Relaxed structures: In2Se3-tet on SbI3

In the stack, the two sheets are strained by up to about 3% to share a cell.

The stack (I24In26Sb8Se39), relaxed in r2SCAN+rVV10:
97
Lattice="14.7114 0 0 -7.3557 12.7405 0 0 0 27.9372" pbc="T T F"
I 12.221 0.004 6.979
I 1.251 2.153 6.978
I 8.601 2.159 6.984
I -2.431 4.215 6.982
I 4.926 4.213 6.983
I 1.188 6.372 6.98
I 8.542 6.371 6.983
I -2.436 8.527 6.979
I 4.92 8.529 6.982
I 1.242 10.584 6.98
I 8.599 10.584 6.979
I -2.489 12.735 6.982
Sb 3.676 2.123 8.775
Sb 11.032 2.122 8.778
Sb -0.003 4.245 8.769
Sb 7.356 4.245 8.778
Sb 0 8.496 8.76
Sb 7.359 8.494 8.776
Sb -3.678 10.619 8.773
Sb 3.68 10.619 8.77
I 9.831 0.011 10.571
I -1.232 2.148 10.574
I 6.112 2.159 10.592
I 2.452 4.216 10.558
I 9.793 4.212 10.591
I -1.184 6.356 10.557
I 6.172 6.379 10.585
I 2.431 8.536 10.555
I 9.782 8.515 10.579
I -1.257 10.581 10.573
I 6.105 10.597 10.579
I -4.87 12.736 10.587
Se 0.308 0.17 14.201
Se 4.271 1.151 14.207
Se 8.233 2.128 14.202
Se 12.185 3.114 14.212
Se 1.429 4.091 14.227
Se 5.396 5.064 14.211
Se 9.362 6.054 14.201
Se -1.392 7.04 14.233
Se 2.576 8.002 14.237
Se 6.537 8.983 14.211
Se -4.211 9.977 14.213
Se -0.244 10.952 14.222
Se 3.712 11.924 14.215
In 6.534 0.501 15.427
In 10.492 1.475 15.428
In -0.263 2.453 15.431
In 3.703 3.435 15.431
In 7.666 4.417 15.423
In -3.09 5.394 15.432
In 0.872 6.375 15.439
In 4.843 7.353 15.435
In 8.799 8.336 15.428
In -1.954 9.325 15.435
In 2.014 10.299 15.436
In 5.971 11.272 15.428
In -4.782 12.259 15.427
Se 6.534 0.498 17.944
Se 10.494 1.476 17.946
Se -0.258 2.454 17.947
Se 3.704 3.437 17.947
Se 7.666 4.417 17.942
Se -3.085 5.397 17.948
Se 8.799 8.338 17.945
Se -1.952 9.32 17.95
Se 5.97 11.275 17.945
Se -4.783 12.259 17.944
Se 0.873 6.377 17.953
Se 4.839 7.356 17.95
Se 2.008 10.296 17.95
In 12.759 0.823 19.622
In 2.008 1.801 19.62
In 5.969 2.782 19.618
In 9.93 3.764 19.619
In -0.819 4.743 19.621
In 3.139 5.724 19.621
In 7.102 6.704 19.619
In -3.652 7.682 19.621
In 0.309 8.661 19.619
In 4.271 9.645 19.62
In 8.231 10.627 19.62
In -2.519 11.604 19.621
In 1.44 12.583 19.62
Se 0.311 0.171 20.917
Se 4.271 1.15 20.915
Se 8.232 2.131 20.915
Se 12.192 3.111 20.915
Se 1.442 4.089 20.915
Se 5.404 5.069 20.914
Se 9.361 6.049 20.915
Se -1.389 7.03 20.916
Se 2.573 8.012 20.915
Se 6.535 8.991 20.916
Se -4.217 9.97 20.915
Se -0.255 10.949 20.915
Se 3.705 11.931 20.915
